Relaxed structures from a DFT study of one Au atom on free-standing graphene with a single C vacancy whose 3 rim atoms are replaced by N

They can include metastable forms and reference structures, such as a clean host or a free molecule. Learned potentials proposed many of the starting structures, and made any amorphous part.

A slab (AuC68N3), relaxed in r2SCAN+rVV10:
72
Lattice="14.7285 0 0 -7.3642 12.7552 0 0 0 14" pbc="T T F"
N -6.073 12.01 5.622
C 2.407 1.394 5.747
C 4.895 1.411 5.739
C 3.641 2.104 5.735
C 6.125 2.122 5.747
C 3.669 3.534 5.735
C 6.132 3.543 5.739
C 4.902 4.247 5.727
C 2.454 4.256 5.744
C 2.455 5.672 5.729
C 4.909 5.669 5.721
C 7.361 5.673 5.74
C 1.229 6.382 5.742
C 3.681 6.378 5.718
C 6.137 6.386 5.726
C 8.589 6.389 5.749
C 1.227 7.795 5.74
C 3.679 7.792 5.726
C 6.138 7.81 5.733
C 8.589 7.81 5.74
C 2.451 8.5 5.739
C 4.905 8.501 5.74
C 7.362 8.549 5.734
C -4.895 9.92 5.749
C 7.36 9.974 5.746
C -6.099 10.68 5.705
C -3.674 12.034 5.749
C -4.934 12.697 5.705
C 7.363 0.002 5.785
C 7.362 1.418 5.776
C 1.178 2.143 5.84
C 8.596 2.127 5.81
C 8.592 3.542 5.794
C 1.226 3.56 5.795
C 9.82 4.247 5.813
C 0.003 4.268 5.817
C 7.359 4.254 5.754
C -2.455 5.665 5.816
C 0 5.681 5.776
C 9.817 5.671 5.781
C -1.227 6.379 5.787
C 11.044 6.377 5.791
C -3.682 7.792 5.774
C -1.227 7.795 5.768
C -4.907 8.504 5.759
C -2.452 8.501 5.77
C -0.001 8.504 5.755
C -2.444 9.914 5.761
C 0 9.92 5.764
C 2.444 9.914 5.77
C 4.894 9.913 5.79
C -3.672 10.623 5.751
C -1.224 10.627 5.767
C 1.226 10.628 5.78
C 3.669 10.618 5.811
C 6.097 10.662 5.838
C -1.225 12.048 5.769
C 1.23 12.048 5.809
C -2.455 12.752 5.757
C 9.831 1.419 5.884
C 11.05 3.531 5.888
C -1.216 3.564 5.898
C -2.45 4.255 5.877
C 3.669 12.026 5.891
C 2.454 12.749 5.87
N 0.009 1.507 6.011
C -1.135 2.15 6.036
C 11.056 2.119 5.987
N 6.063 11.993 6.011
C 4.934 12.663 6.034
C 12.321 1.389 6.269
Au 12.269 1.417 8.378

A slab (AuC68N3), relaxed in r2SCAN+rVV10:
72
Lattice="14.7285 0 0 -7.3642 12.7552 0 0 0 14" pbc="T T F"
C 4.913 -0.001 6.037
C 7.363 0.001 6.005
C 9.813 -0.001 6.041
C 7.363 1.418 6.022
C 6.129 2.125 6.033
C 8.597 2.125 6.035
C 6.134 3.542 6.035
C 8.592 3.542 6.037
C 4.904 4.247 6.034
C 9.822 4.247 6.037
C -2.458 4.256 6.044
C 2.455 4.256 6.041
C 7.363 4.252 6.032
C -2.457 5.671 6.009
C -0.001 5.679 6.009
C 2.455 5.671 6.006
C 4.909 5.669 6.021
C 7.363 5.671 6.033
C 9.817 5.669 6.023
C -1.23 6.38 5.994
C 1.227 6.381 5.992
C 3.682 6.377 6.006
C 6.138 6.384 6.031
C 8.588 6.385 6.032
C 11.044 6.377 6.008
C -3.682 7.793 6.005
C -1.228 7.795 5.978
C 1.226 7.795 5.977
C 3.68 7.793 6.004
C 6.139 7.806 6.049
C 8.587 7.806 6.049
C -4.908 8.5 6.036
C -2.454 8.501 5.99
C -0.001 8.504 5.972
C 2.452 8.501 5.99
C 4.905 8.5 6.036
C -2.447 9.916 6.002
C -0.001 9.92 5.976
C 2.445 9.916 6.005
C -1.226 10.629 5.988
C 1.223 10.629 5.99
C -1.226 12.047 6.003
C 1.224 12.047 6.006
C 4.897 1.414 6.053
C 9.829 1.415 6.057
C 3.65 2.108 6.089
C 11.076 2.108 6.092
C 3.673 3.535 6.055
C 11.053 3.535 6.059
C -1.227 3.562 6.085
C 1.225 3.562 6.084
C -0.001 4.268 6.061
C 7.363 8.54 6.081
C -4.894 9.913 6.074
C 4.892 9.912 6.077
C 7.363 9.966 6.149
C -3.67 10.622 6.051
C 3.667 10.622 6.055
C -3.668 12.036 6.075
C 3.665 12.036 6.081
C 2.414 1.395 6.159
C 12.312 1.395 6.16
C -1.187 2.15 6.187
C 1.185 2.15 6.186
C -6.097 10.654 6.171
C 6.094 10.654 6.175
C -4.912 12.707 6.175
C 4.908 12.707 6.181
N -0.001 1.515 6.298
N -6.054 11.998 6.276
N 6.051 11.998 6.284
Au 14.721 0.003 8.028

A slab (AuC68N3), relaxed in r2SCAN+rVV10:
72
Lattice="14.7285 0 0 -7.3642 12.7552 0 0 0 14" pbc="T T F"
N 0.719 1.947 5.802
C 1.485 2.268 6.803
Au -0.154 0.556 6.886
N -5.987 11.993 7.239
C 13.305 2.035 7.346
C 1.319 3.612 7.312
C 2.528 1.403 7.391
C -1.254 3.442 7.427
C 0.022 4.195 7.397
C -4.839 12.726 7.413
C -6.101 10.667 7.516
C 3.702 2.117 7.716
C 12.265 4.193 7.7
C 2.49 4.283 7.664
C -2.463 5.622 7.747
C -0.003 5.61 7.66
C -1.232 6.329 7.745
C -4.901 9.916 7.672
C 7.351 10.002 7.679
C -3.666 10.612 7.73
C -3.645 12.03 7.688
C 12.15 1.384 7.784
C 3.706 3.549 7.768
C 2.464 5.682 7.829
C 1.217 6.346 7.799
C 11.041 6.35 7.816
C -1.236 7.75 7.847
C -3.689 7.774 7.804
C 8.573 7.819 7.807
C -2.46 8.472 7.837
C 9.812 8.501 7.769
C 7.355 8.564 7.8
C 6.078 10.683 7.816
N 5.952 12.036 7.781
C 4.912 1.411 7.915
C 11.019 3.524 7.887
C 4.91 4.258 7.934
C 9.801 5.668 7.889
C 3.685 6.39 7.94
C 8.576 6.395 7.895
C 1.208 7.763 7.937
C 6.135 7.829 7.911
C -0.016 8.471 7.942
C -2.456 9.894 7.86
C -2.448 12.749 7.891
C 4.782 12.71 7.932
C 10.97 2.113 7.99
C 6.132 3.549 8.031
C 7.352 4.264 8.043
C 9.798 4.253 7.968
C 4.911 5.686 7.953
C 7.357 5.685 7.965
C 6.135 6.404 7.955
C 3.675 7.801 7.997
C 2.431 8.481 8.028
C 4.899 8.517 7.973
C -0.022 9.89 8.041
C 4.879 9.933 7.985
C -1.242 10.608 7.986
C -1.244 12.027 8.036
C 6.12 2.13 8.057
C 8.571 3.548 8.074
C 2.418 9.892 8.118
C 1.192 10.605 8.14
C 3.635 10.607 8.106
C 3.597 12.019 8.131
C 7.333 1.411 8.152
C 9.758 1.408 8.16
C 8.55 2.129 8.159
C 1.18 12.027 8.197
C -0.034 12.745 8.155
C 2.387 12.746 8.198

A slab (C68N3, net moment 1 μB), relaxed in r2SCAN+rVV10:
71
Lattice="14.7285 0 0 -7.3642 12.7552 0 0 0 14" pbc="T T F"
N 6.063 12.013 6.816
C 7.364 9.976 6.94
C 6.098 10.68 6.912
C 4.927 12.701 6.94
C 7.363 0 7.032
C 4.892 1.41 7.05
C 7.361 1.416 7.029
C 9.83 1.412 7.009
C 12.315 1.393 7
C 6.124 2.122 7.036
C 8.597 2.123 7.016
C 11.081 2.105 7.004
C 3.666 3.532 7.048
C 6.13 3.541 7.028
C 8.592 3.542 7.01
C 11.055 3.535 7.004
C -1.225 3.559 7.015
C 1.218 3.556 7.044
C 4.898 4.245 7.031
C 9.823 4.247 7.002
C -2.455 4.255 6.995
C -0.003 4.266 7.026
C 2.449 4.253 7.034
C 7.36 4.252 7.013
C -2.457 5.671 6.992
C -0.001 5.68 7.013
C 2.453 5.67 7.019
C 4.906 5.669 7.015
C 7.361 5.673 6.999
C 9.817 5.67 6.994
C -1.229 6.381 7
C 1.226 6.381 7.015
C 3.68 6.378 7.016
C 6.136 6.388 6.999
C 8.588 6.388 6.991
C 11.045 6.377 6.991
C -3.681 7.793 6.992
C -1.227 7.795 7.005
C 1.226 7.795 7.015
C 3.68 7.795 7.012
C 6.137 7.811 6.982
C 8.588 7.811 6.982
C -4.906 8.503 6.986
C -2.452 8.501 7.002
C -0.001 8.503 7.014
C 2.451 8.502 7.014
C 4.905 8.507 6.997
C 7.362 8.551 6.966
C -4.892 9.916 6.996
C -2.444 9.913 7.015
C 0 9.919 7.022
C 2.445 9.916 7.012
C 4.894 9.922 6.981
C -3.669 10.621 7.017
C -1.224 10.627 7.025
C 1.224 10.628 7.024
C 3.669 10.624 6.994
C -6.094 10.675 6.99
N -6.07 12.004 7.043
C -3.671 12.032 7.039
C -1.226 12.045 7.034
C 1.225 12.046 7.029
C 3.67 12.035 6.999
C -2.454 12.75 7.043
C 2.452 12.753 7.021
C 2.404 1.388 7.1
C -1.173 2.139 7.063
C 1.161 2.134 7.11
C 3.638 2.101 7.068
C -4.931 12.693 7.064
N -0.011 1.497 7.184
